Relaxed structures from a DFT study of interstitial H near the interface of monoclinic HfO2(001) on amorphous SiO2

They can include metastable forms and reference structures, such as a clean host or a free molecule. Learned potentials proposed many of the starting structures, and made any amorphous part.

A periodic cell (HHf50O178Si39, net moment 1 μB), relaxed in r2SCAN:
268
Lattice="11.4649 0 0 0.1224 11.5557 0 0 0 26.6217" pbc="T T T"
O 0.522 4.089 0.045
O 10.479 1.848 0.087
O 2.877 8.66 0.093
O 7.931 8.855 0.121
O 3.446 11.335 0.096
O 1.174 6.742 0.204
O 6.129 4.186 0.292
O 2.772 2.31 0.511
O 9.639 5.311 0.537
O 0.581 9.32 0.511
O 7.448 0.266 0.607
O 5.473 7.033 0.732
Hf 5.677 11.422 0.68
Hf 3.564 6.798 0.925
Hf 9.99 9.032 0.98
Hf 0.762 2.233 1.222
Hf 7.739 4.513 1.231
Hf 9.119 0.808 1.394
Hf 4.708 3.211 1.375
Hf 0.123 5.589 1.574
Hf 2.39 10.119 1.555
O 3.596 4.926 1.737
Hf 6.816 8.01 1.691
O 1.177 0.32 1.771
O 8.284 2.707 1.788
O 5.841 9.749 1.9
O 10.638 7.374 2.014
O 5.457 1.455 2.35
O 10.106 10.704 2.391
O 0.914 3.784 2.536
O 7.738 6.181 2.467
O 3.281 8.348 2.571
O 10.786 1.779 2.718
O 8.609 8.67 2.729
O 6.28 4.042 2.814
O 1.654 6.282 2.829
O 3.835 10.968 2.8
O 3.575 2.895 3.229
O 10.323 5.136 3.226
O 8.12 0.582 3.27
O 1.238 9.735 3.28
O 5.858 7.585 3.495
Hf 0.194 0.01 3.68
Hf 7.131 2.316 3.679
Hf 2.609 4.623 3.695
Hf 9.492 6.971 3.711
Hf 4.816 9.362 3.757
Hf 3.975 1.079 4.021
Hf 10.856 3.361 4.146
Hf 1.766 7.918 4.093
Hf 8.642 10.328 4.07
Hf 6.303 5.693 4.171
O 1.945 0.899 4.339
O 8.835 3.073 4.487
O 4.297 5.412 4.482
O 6.642 10.021 4.461
O 11.225 7.583 4.598
O 5.874 1.322 5.033
O 10.469 10.498 5.044
O 1.307 3.664 5.101
O 8.199 5.923 5.116
O 3.584 8.275 5.191
O 11.08 1.538 5.309
O 6.579 3.791 5.386
O 2.037 6.122 5.433
O 8.907 8.356 5.386
O 4.384 10.733 5.366
H 1.077 10.201 5.564
O 3.595 2.045 5.901
O 1.304 9.245 5.861
O 8.273 11.315 5.918
O 10.485 4.405 5.957
O 5.931 6.596 6.055
Hf 1.574 1.678 6.245
Hf 8.474 4.047 6.341
Hf 6.304 10.957 6.299
Hf 3.908 6.345 6.389
Hf 10.734 8.599 6.364
Hf 9.929 0.407 6.693
Hf 5.31 2.735 6.711
Hf 0.767 5.046 6.784
Hf 7.669 7.318 6.796
Hf 3.212 9.665 6.816
O 8.976 2.23 7.127
O 4.357 4.523 7.139
O 6.715 9.113 7.115
O 2.257 11.453 7.105
O 11.337 6.877 7.242
O 10.882 10.249 7.645
O 6.207 1.037 7.663
O 1.636 3.328 7.704
O 8.575 5.641 7.774
O 4.034 7.934 7.794
O 0.108 1.246 7.941
O 7.016 3.612 7.998
O 2.443 5.906 8.047
O 9.335 8.182 8.033
O 4.807 10.493 7.965
O 8.827 0.065 8.507
O 4.273 2.415 8.545
O 1.995 9.255 8.478
O 11.153 4.699 8.623
O 6.669 7.01 8.7
Hf 7.922 1.858 8.896
Hf 1.107 11.093 8.881
Hf 3.318 4.19 8.974
Hf 5.691 8.783 8.978
Hf 10.237 6.503 9.075
Hf 4.709 0.594 9.3
Hf 0.173 2.875 9.359
Hf 7.107 5.179 9.443
Hf 9.39 9.83 9.36
Hf 2.5 7.533 9.469
O 2.723 0.194 9.711
O 7.41 9.514 9.744
O 9.647 2.421 9.865
O 5.097 4.869 9.868
O 0.536 7.082 9.933
O 11.271 10.112 10.205
O 6.597 0.824 10.256
O 2.031 3.151 10.302
O 8.973 5.366 10.409
O 4.437 7.712 10.411
O 0.472 0.976 10.54
O 7.344 3.275 10.54
O 5.155 10.21 10.537
O 2.832 5.583 10.64
O 9.698 7.904 10.729
O 4.325 1.606 11.082
O 2.119 8.843 11.102
O 8.978 10.954 11.133
O 11.266 3.85 11.256
Hf 2.32 1.186 11.543
O 6.721 6.098 11.531
Hf 9.23 3.609 11.592
Hf 4.716 5.9 11.637
Hf 7.072 10.444 11.62
Hf 0.121 8.242 11.715
Hf 6.144 2.179 11.802
Hf 10.761 11.527 11.831
Hf 3.86 9.458 11.918
Hf 1.563 4.573 12.035
Hf 8.424 7.009 12.381
O 7.551 8.746 12.385
O 3.05 11.138 12.394
O 5.016 3.833 12.5
O 1.474 6.876 12.573
O 11.007 9.828 12.713
O 9.653 1.645 12.803
O 2.546 2.873 12.85
O 7.225 0.655 12.887
O 4.013 7.711 13.024
O 0.708 0.647 13.143
O 7.619 3.061 13.054
O 9.37 4.918 13.097
O 5.479 10.483 13.104
O 10.495 7.059 13.176
O 3.295 5.385 13.277
O 4.782 1.569 13.62
Si 4.003 3.074 13.551
Si 2.721 6.876 13.6
Si 8.263 1.695 13.655
O 0.492 4.773 13.663
Si 10.601 5.573 13.946
Si 5.04 0.021 14.257
O 1.604 9.809 14.268
O 8.088 6.911 14.362
Si 0.846 11.281 14.464
O 3.88 3.498 15.06
O 2.292 7.388 15.081
O 3.947 10.988 15.105
O 10.8 11.034 15.054
O 8.215 1.668 15.279
O 6.15 0.235 15.4
O 10.42 5.385 15.548
Si 1.596 8.783 15.54
O 8.947 9.132 15.522
O 1.546 0.408 15.705
Si 8.234 7.673 15.758
O 11.505 8.633 15.932
Si 10.341 9.78 15.989
Si 6.899 1.382 16.239
Si 2.908 11.103 16.32
O 6.006 2.738 16.423
O 6.772 7.852 16.404
Si 4.61 3.579 16.485
O 2.417 9.588 16.7
O 4.782 5.159 16.761
O 9.055 6.931 16.977
Si 10.27 5.873 17.081
O 3.544 2.967 17.522
O 10.222 10.322 17.491
O 3.423 0.311 17.581
O 0.176 6.581 17.573
O 7.211 0.788 17.711
O 4.58 7.713 17.65
Si 6.092 8.32 17.775
Si 4.217 6.148 17.92
O 6.328 9.908 17.858
O 2.639 5.984 18.123
O 10.019 4.715 18.232
Si 3.085 1.688 18.378
O 1.508 1.709 18.692
Si 7.036 11.083 18.717
Si 1.225 6.374 18.778
Si 10.069 10.584 19.064
O 5.003 5.659 19.244
O 6.669 7.703 19.176
O 10.748 0.375 19.439
O 8.472 10.686 19.377
O 1.369 7.727 19.632
O 3.981 1.734 19.705
Si 10.72 4.396 19.694
O 0.669 5.19 19.728
Si 0.387 1.475 19.845
O 10.765 9.38 19.902
O 5.945 11.377 19.872
O 11.019 2.842 19.979
Si 6.161 6.44 20.049
O 7.406 5.467 20.327
Si 0.747 8.927 20.49
O 1.828 10.146 20.454
Si 4.828 0.788 20.694
O 9.813 4.874 20.951
O 1.186 1.019 21.203
O 5.857 1.716 21.512
O 5.476 6.832 21.476
O 3.685 0.003 21.572
Si 8.341 5.024 21.569
Si 2.2 11.255 21.593
O 5.228 4.2 21.968
O 0.562 8.488 22.044
O 7.757 3.603 22.155
Si 6.254 3.009 22.371
Si 5.034 5.703 22.552
O 8.298 6.196 22.713
O 1.708 10.623 23.027
O 3.537 5.831 23.082
Si 0.745 9.339 23.407
O 6.054 2.491 23.901
O 5.992 5.826 23.852
O 10.768 9.805 23.946
Si 7.381 6.603 24.007
O 10.127 0.697 24.317
O 7.1 8.165 24.27
O 11.24 2.986 24.402
O 1.691 4.706 24.352
Si 3.207 5.189 24.543
O 8.271 10.41 24.497
O 3.523 1.437 24.586
O 1.336 8.412 24.594
O 10.686 5.499 24.756
Si 9.801 10.764 24.797
Si 4.798 2.442 24.896
O 4.121 3.899 24.922
Si 0.32 4.364 25.058
Si 11.087 1.613 25.194
O 8.124 6.022 25.333
Si 7.264 9.418 25.303
O 1.12 1.069 25.667
O 3.451 6.246 25.683
O 5.93 10.203 25.719
Si 9.673 6.22 25.783
Si 2.753 1.102 25.979
O 10.127 7.73 26.007
Si 1.378 8.227 26.194
O 5.211 1.843 26.365
O 9.972 10.771 26.414

A periodic cell (HHf50O178Si39, net moment 1 μB), relaxed in r2SCAN:
268
Lattice="11.4649 0 0 0.1224 11.5557 0 0 0 26.6217" pbc="T T T"
O 10.491 1.84 0.1
O 0.533 4.084 0.051
O 2.88 8.647 0.093
O 7.935 8.846 0.116
O 3.447 11.322 0.094
O 1.172 6.736 0.205
O 6.141 4.17 0.3
O 2.775 2.297 0.513
O 9.648 5.297 0.537
O 0.586 9.315 0.503
O 7.448 0.26 0.612
Hf 5.677 11.409 0.683
O 5.455 7.021 0.759
Hf 3.545 6.786 0.957
Hf 9.995 9.019 0.977
Hf 0.777 2.239 1.22
Hf 7.752 4.5 1.236
Hf 9.117 0.795 1.396
Hf 4.723 3.198 1.388
Hf 0.134 5.588 1.586
Hf 2.402 10.099 1.552
Hf 6.819 7.998 1.684
O 1.184 0.316 1.773
O 8.305 2.695 1.8
O 3.604 4.903 1.75
O 5.845 9.738 1.892
O 10.63 7.356 2
O 5.468 1.444 2.362
O 10.127 10.701 2.396
O 0.915 3.776 2.544
O 7.746 6.17 2.461
O 3.281 8.366 2.577
O 10.806 1.756 2.736
O 8.617 8.675 2.72
O 6.295 4.024 2.822
O 1.677 6.281 2.829
O 3.84 10.968 2.797
O 3.555 2.864 3.237
O 10.33 5.12 3.236
O 1.193 9.72 3.249
O 8.142 0.563 3.28
O 5.891 7.586 3.501
Hf 0.193 0.019 3.646
Hf 7.149 2.301 3.688
Hf 2.621 4.624 3.704
Hf 9.49 6.974 3.712
Hf 4.84 9.356 3.76
Hf 3.991 1.065 4.03
Hf 1.77 7.928 4.146
Hf 8.674 10.305 4.098
Hf 10.859 3.36 4.158
Hf 6.32 5.69 4.178
O 1.933 0.819 4.387
O 8.856 3.042 4.505
O 4.324 5.395 4.475
O 6.671 10.029 4.456
O 11.22 7.557 4.563
H 2.354 10.343 4.809
O 5.879 1.331 5.036
O 10.564 10.544 5.05
O 1.311 3.635 5.103
O 8.226 5.926 5.12
O 3.67 8.234 5.166
O 11.149 1.468 5.334
O 6.603 3.79 5.391
O 2.065 6.069 5.416
O 8.939 8.385 5.373
O 4.435 10.745 5.363
O 3.598 2.04 5.909
O 8.297 11.305 5.923
O 10.5 4.372 5.968
O 1.357 8.847 6.003
O 5.96 6.585 6.06
Hf 1.592 1.746 6.287
Hf 6.304 10.957 6.311
Hf 8.481 4.053 6.355
Hf 3.927 6.359 6.386
Hf 10.832 8.603 6.358
Hf 9.916 0.413 6.717
Hf 5.323 2.749 6.721
Hf 3.108 9.663 6.729
Hf 0.775 5.06 6.795
Hf 7.7 7.338 6.796
O 2.124 11.443 7.027
O 8.973 2.232 7.135
O 4.365 4.529 7.142
O 6.723 9.118 7.107
O 11.286 6.829 7.236
O 10.885 10.267 7.649
O 6.217 1.046 7.662
O 1.657 3.348 7.715
O 8.575 5.645 7.779
O 4.011 7.947 7.774
O 4.784 10.515 7.938
O 0.102 1.289 7.952
O 7.018 3.621 8.001
O 2.442 5.916 8.046
O 9.349 8.188 8.04
O 8.828 0.075 8.523
O 4.285 2.429 8.547
O 2.032 9.312 8.523
O 11.158 4.699 8.636
O 6.669 7.029 8.693
Hf 7.915 1.868 8.91
Hf 5.664 8.803 8.948
Hf 1.091 11.107 8.882
Hf 3.324 4.206 8.981
Hf 10.23 6.505 9.08
Hf 4.708 0.592 9.288
Hf 0.164 2.886 9.381
Hf 7.102 5.201 9.445
Hf 9.382 9.826 9.364
Hf 2.5 7.558 9.455
O 2.708 0.258 9.664
O 7.394 9.53 9.731
O 9.64 2.431 9.877
O 5.096 4.886 9.867
O 0.531 7.106 9.916
O 11.264 10.121 10.209
O 6.596 0.831 10.257
O 2.028 3.168 10.309
O 8.966 5.374 10.415
O 4.433 7.728 10.401
O 7.335 3.286 10.543
O 5.137 10.226 10.519
O 0.462 0.984 10.551
O 2.831 5.595 10.644
O 9.69 7.912 10.736
O 4.322 1.608 11.08
O 2.114 8.835 11.117
O 8.971 10.948 11.143
O 11.257 3.858 11.271
Hf 2.317 1.202 11.533
O 6.715 6.106 11.53
Hf 9.218 3.616 11.602
Hf 4.709 5.912 11.64
Hf 7.062 10.45 11.609
Hf 0.118 8.244 11.715
Hf 6.134 2.185 11.801
Hf 10.756 11.527 11.839
Hf 3.858 9.457 11.909
Hf 1.558 4.582 12.042
Hf 8.417 7.019 12.382
O 7.53 8.748 12.378
O 3.029 11.136 12.357
O 5.009 3.842 12.497
O 1.466 6.87 12.577
O 11.007 9.826 12.717
O 9.642 1.646 12.804
O 7.212 0.657 12.887
O 2.54 2.878 12.853
O 4.01 7.707 13.016
O 0.702 0.656 13.149
O 7.61 3.063 13.059
O 9.359 4.923 13.106
O 5.462 10.492 13.095
O 10.489 7.061 13.176
O 3.289 5.386 13.284
O 4.777 1.579 13.619
Si 3.998 3.085 13.551
Si 2.716 6.878 13.601
Si 8.252 1.694 13.655
O 0.485 4.774 13.671
Si 10.595 5.576 13.95
Si 5.034 0.029 14.252
O 1.602 9.822 14.272
O 8.082 6.922 14.364
Si 0.84 11.292 14.47
O 3.879 3.506 15.062
O 2.291 7.398 15.079
O 3.933 11.005 15.095
O 10.793 11.04 15.055
O 8.207 1.665 15.28
O 6.142 0.232 15.399
Si 1.595 8.793 15.54
O 8.943 9.137 15.53
O 10.411 5.389 15.552
O 1.535 0.415 15.717
Si 8.23 7.678 15.763
O 11.504 8.642 15.936
Si 10.338 9.786 15.992
Si 6.892 1.377 16.24
Si 2.904 11.112 16.319
O 5.999 2.733 16.428
O 6.768 7.853 16.411
Si 4.607 3.579 16.489
O 2.42 9.594 16.7
O 4.785 5.157 16.771
O 9.052 6.936 16.982
Si 10.265 5.877 17.084
O 3.536 2.97 17.524
O 10.221 10.331 17.494
O 3.426 0.314 17.579
O 0.173 6.582 17.574
O 7.207 0.783 17.71
O 4.576 7.711 17.657
Si 6.088 8.318 17.782
Si 4.214 6.146 17.927
O 6.321 9.906 17.865
O 2.635 5.981 18.123
O 10.015 4.717 18.235
Si 3.085 1.689 18.38
O 1.508 1.704 18.698
Si 7.033 11.081 18.721
Si 1.222 6.375 18.778
Si 10.066 10.585 19.067
O 6.664 7.701 19.184
O 4.994 5.66 19.256
O 10.744 0.374 19.449
O 8.47 10.685 19.38
O 1.369 7.728 19.632
O 3.982 1.736 19.706
Si 10.719 4.396 19.695
O 0.666 5.192 19.73
Si 0.386 1.474 19.849
O 10.763 9.377 19.901
O 5.946 11.38 19.877
O 11.019 2.843 19.978
Si 6.156 6.438 20.057
O 7.401 5.464 20.332
Si 0.744 8.927 20.489
O 1.824 10.147 20.454
Si 4.826 0.789 20.697
O 9.812 4.871 20.953
O 1.183 1.02 21.21
O 5.852 1.714 21.521
O 5.476 6.829 21.488
O 3.682 0.003 21.572
Si 8.34 5.02 21.57
Si 2.197 11.255 21.594
O 5.225 4.197 21.98
O 0.56 8.487 22.043
O 7.756 3.599 22.158
Si 6.253 3.007 22.378
Si 5.036 5.701 22.565
O 8.302 6.191 22.716
O 1.71 10.62 23.029
O 3.543 5.834 23.105
Si 0.748 9.334 23.407
O 6.061 2.488 23.91
O 5.999 5.819 23.862
Si 7.387 6.597 24.011
O 10.773 9.802 23.953
O 10.127 0.695 24.325
O 7.105 8.16 24.269
O 11.242 2.98 24.412
O 1.7 4.695 24.359
O 8.275 10.406 24.497
O 3.531 1.429 24.589
Si 3.213 5.183 24.562
O 1.341 8.402 24.59
O 10.695 5.493 24.758
Si 9.804 10.76 24.801
Si 4.805 2.436 24.905
O 4.127 3.891 24.937
Si 0.327 4.358 25.063
Si 11.091 1.606 25.201
O 8.131 6.017 25.337
Si 7.267 9.412 25.3
O 1.125 1.06 25.667
O 3.45 6.23 25.712
O 5.934 10.199 25.717
Si 9.68 6.211 25.786
Si 2.757 1.091 25.978
O 10.131 7.723 26.003
Si 1.382 8.218 26.19
O 5.213 1.834 26.375
O 9.97 10.766 26.42

A periodic cell (HHf50O178Si39, net moment 1 μB), relaxed in r2SCAN:
268
Lattice="11.4649 0 0 0.1224 11.5557 0 0 0 26.6217" pbc="T T T"
O 10.488 1.836 0.101
O 0.53 4.077 0.053
O 2.876 8.646 0.083
O 7.935 8.844 0.114
O 3.448 11.321 0.089
O 1.171 6.73 0.202
O 6.148 4.171 0.297
O 2.776 2.293 0.519
O 9.645 5.297 0.533
O 0.584 9.307 0.508
O 7.453 0.256 0.614
O 5.463 7.02 0.74
Hf 5.68 11.411 0.682
Hf 3.554 6.788 0.938
Hf 9.993 9.019 0.977
Hf 0.773 2.224 1.229
Hf 7.756 4.496 1.237
Hf 9.124 0.79 1.401
Hf 4.723 3.203 1.381
Hf 2.4 10.098 1.545
Hf 0.132 5.58 1.582
O 3.603 4.91 1.74
Hf 6.819 7.995 1.679
O 1.176 0.301 1.768
O 8.302 2.691 1.804
O 5.849 9.737 1.89
O 10.628 7.354 2.002
O 5.469 1.446 2.356
O 10.123 10.691 2.397
O 0.918 3.769 2.545
O 7.745 6.169 2.461
O 3.287 8.349 2.563
O 10.803 1.752 2.739
O 8.61 8.668 2.723
O 6.295 4.028 2.819
O 1.666 6.272 2.827
O 3.843 10.969 2.783
O 3.584 2.886 3.234
O 10.327 5.114 3.232
O 8.128 0.561 3.278
O 1.243 9.722 3.269
O 5.88 7.582 3.493
Hf 7.141 2.301 3.685
Hf 2.619 4.622 3.697
Hf 9.49 6.968 3.709
Hf 4.824 9.354 3.747
Hf 0.338 11.545 3.668
Hf 3.981 1.069 4.016
Hf 1.77 7.921 4.128
Hf 8.644 10.306 4.087
Hf 10.859 3.349 4.153
Hf 6.315 5.691 4.171
O 1.941 0.919 4.333
O 8.851 3.04 4.504
O 4.317 5.402 4.475
O 6.638 10.027 4.461
O 11.222 7.56 4.567
O 5.869 1.318 5.036
O 10.488 10.535 5.039
O 1.307 3.648 5.105
O 8.218 5.92 5.116
O 3.645 8.251 5.163
O 11.139 1.471 5.34
O 4.359 10.732 5.35
O 6.596 3.784 5.387
O 2.061 6.083 5.421
O 8.933 8.372 5.376
H 1.17 10.793 5.433
O 3.6 2.049 5.905
O 1.362 8.95 5.944
O 8.262 11.306 5.929
O 10.495 4.378 5.965
O 5.954 6.589 6.056
Hf 1.596 1.748 6.273
Hf 8.477 4.053 6.348
Hf 10.825 8.61 6.347
Hf 6.273 10.959 6.299
Hf 3.926 6.35 6.381
Hf 9.896 0.412 6.704
Hf 5.32 2.746 6.718
Hf 0.77 5.061 6.788
Hf 7.694 7.339 6.791
Hf 3.13 9.641 6.76
O 8.966 2.232 7.132
O 4.365 4.529 7.142
O 6.712 9.118 7.104
O 2.187 11.462 7.06
O 11.307 6.851 7.236
O 10.89 10.274 7.635
O 6.207 1.043 7.663
O 1.652 3.348 7.706
O 8.576 5.649 7.775
O 4.011 7.948 7.773
O 0.104 1.281 7.946
O 4.783 10.511 7.941
O 7.016 3.622 8
O 2.444 5.915 8.047
O 9.35 8.193 8.034
O 8.828 0.075 8.521
O 4.278 2.427 8.546
O 2.014 9.298 8.515
O 11.157 4.703 8.63
O 6.667 7.027 8.694
Hf 7.912 1.868 8.907
Hf 1.089 11.112 8.881
Hf 3.322 4.205 8.98
Hf 5.673 8.801 8.953
Hf 10.23 6.509 9.075
Hf 4.703 0.595 9.291
Hf 0.162 2.886 9.371
Hf 7.102 5.198 9.442
Hf 9.382 9.829 9.36
Hf 2.495 7.551 9.461
O 2.708 0.24 9.679
O 7.396 9.529 9.732
O 9.638 2.432 9.87
O 5.095 4.885 9.866
O 0.53 7.099 9.923
O 11.262 10.122 10.203
O 6.592 0.831 10.256
O 2.025 3.167 10.303
O 8.966 5.375 10.411
O 4.431 7.726 10.4
O 0.461 0.985 10.546
O 7.334 3.285 10.541
O 5.139 10.224 10.521
O 2.83 5.594 10.644
O 9.69 7.913 10.731
O 4.319 1.611 11.079
O 2.112 8.837 11.116
O 8.97 10.951 11.14
O 11.256 3.857 11.265
Hf 2.314 1.2 11.535
O 6.715 6.106 11.529
Hf 9.218 3.617 11.598
Hf 4.709 5.911 11.639
Hf 7.062 10.451 11.61
Hf 0.117 8.244 11.715
Hf 6.134 2.186 11.801
Hf 10.753 11.529 11.835
Hf 3.856 9.46 11.909
Hf 1.556 4.582 12.039
Hf 8.416 7.018 12.379
O 7.531 8.749 12.376
O 3.033 11.139 12.367
O 5.008 3.842 12.498
O 1.465 6.872 12.576
O 11.004 9.829 12.713
O 9.642 1.648 12.802
O 2.539 2.879 12.85
O 7.213 0.658 12.885
O 4.009 7.708 13.015
O 0.701 0.655 13.145
O 7.609 3.064 13.056
O 9.359 4.924 13.101
O 5.465 10.492 13.095
O 10.488 7.062 13.175
O 3.289 5.386 13.283
O 4.776 1.579 13.617
Si 3.996 3.084 13.55
Si 2.716 6.879 13.6
Si 8.252 1.696 13.654
O 0.483 4.774 13.667
Si 10.593 5.576 13.947
Si 5.033 0.029 14.251
O 1.6 9.82 14.268
O 8.083 6.921 14.361
Si 0.839 11.291 14.466
O 3.873 3.5 15.062
O 2.291 7.398 15.078
O 3.934 11.002 15.094
O 10.792 11.04 15.052
O 8.206 1.667 15.278
O 6.141 0.234 15.397
O 10.411 5.389 15.548
Si 1.594 8.793 15.539
O 8.942 9.137 15.527
O 1.535 0.416 15.711
Si 8.229 7.677 15.76
O 11.503 8.641 15.933
Si 10.337 9.786 15.99
Si 6.891 1.379 16.238
Si 2.903 11.112 16.317
O 5.999 2.736 16.424
O 6.767 7.853 16.406
Si 4.605 3.58 16.486
O 2.417 9.595 16.698
O 4.781 5.16 16.762
O 9.05 6.935 16.979
Si 10.264 5.876 17.081
O 3.538 2.972 17.526
O 10.22 10.332 17.491
O 3.425 0.317 17.576
O 0.172 6.583 17.57
O 7.205 0.785 17.708
O 4.575 7.712 17.653
Si 6.087 8.319 17.778
Si 4.212 6.147 17.92
O 6.323 9.906 17.86
O 2.634 5.982 18.118
O 10.015 4.716 18.231
Si 3.085 1.69 18.38
O 1.508 1.704 18.696
Si 7.033 11.081 18.718
Si 1.222 6.376 18.774
Si 10.066 10.585 19.064
O 4.995 5.658 19.247
O 6.664 7.699 19.178
O 10.744 0.375 19.445
O 8.469 10.686 19.377
O 1.369 7.729 19.627
O 3.982 1.734 19.705
Si 10.719 4.396 19.692
O 0.666 5.192 19.726
Si 0.386 1.474 19.848
O 10.763 9.378 19.897
O 5.944 11.376 19.873
O 11.02 2.843 19.977
Si 6.155 6.436 20.051
O 7.4 5.462 20.326
Si 0.744 8.927 20.486
O 1.824 10.147 20.452
Si 4.826 0.787 20.695
O 9.811 4.872 20.948
O 1.184 1.019 21.208
O 5.855 1.711 21.517
O 5.473 6.826 21.48
O 3.682 0.001 21.571
Si 8.339 5.02 21.566
Si 2.197 11.253 21.593
O 5.228 4.194 21.973
O 0.559 8.485 22.039
O 7.758 3.598 22.154
Si 6.255 3.004 22.373
Si 5.035 5.698 22.557
O 8.298 6.193 22.708
O 1.709 10.617 23.026
O 3.539 5.823 23.092
Si 0.745 9.332 23.404
O 6.06 2.486 23.905
O 5.996 5.821 23.855
O 10.769 9.802 23.945
Si 7.385 6.598 24.005
O 10.127 0.693 24.325
O 7.103 8.161 24.265
O 11.237 2.978 24.412
O 1.7 4.685 24.358
O 8.274 10.406 24.496
O 3.528 1.433 24.588
Si 3.212 5.179 24.553
O 1.333 8.399 24.588
O 10.699 5.492 24.758
Si 9.804 10.758 24.799
Si 4.805 2.435 24.901
O 4.131 3.893 24.936
Si 0.327 4.353 25.065
Si 11.09 1.605 25.203
O 8.133 6.017 25.328
Si 7.267 9.412 25.299
O 1.124 1.061 25.668
O 3.449 6.236 25.693
O 5.934 10.199 25.716
Si 9.681 6.211 25.782
Si 2.757 1.092 25.979
O 10.133 7.722 26.002
Si 1.376 8.213 26.188
O 5.215 1.834 26.37
O 9.973 10.761 26.417
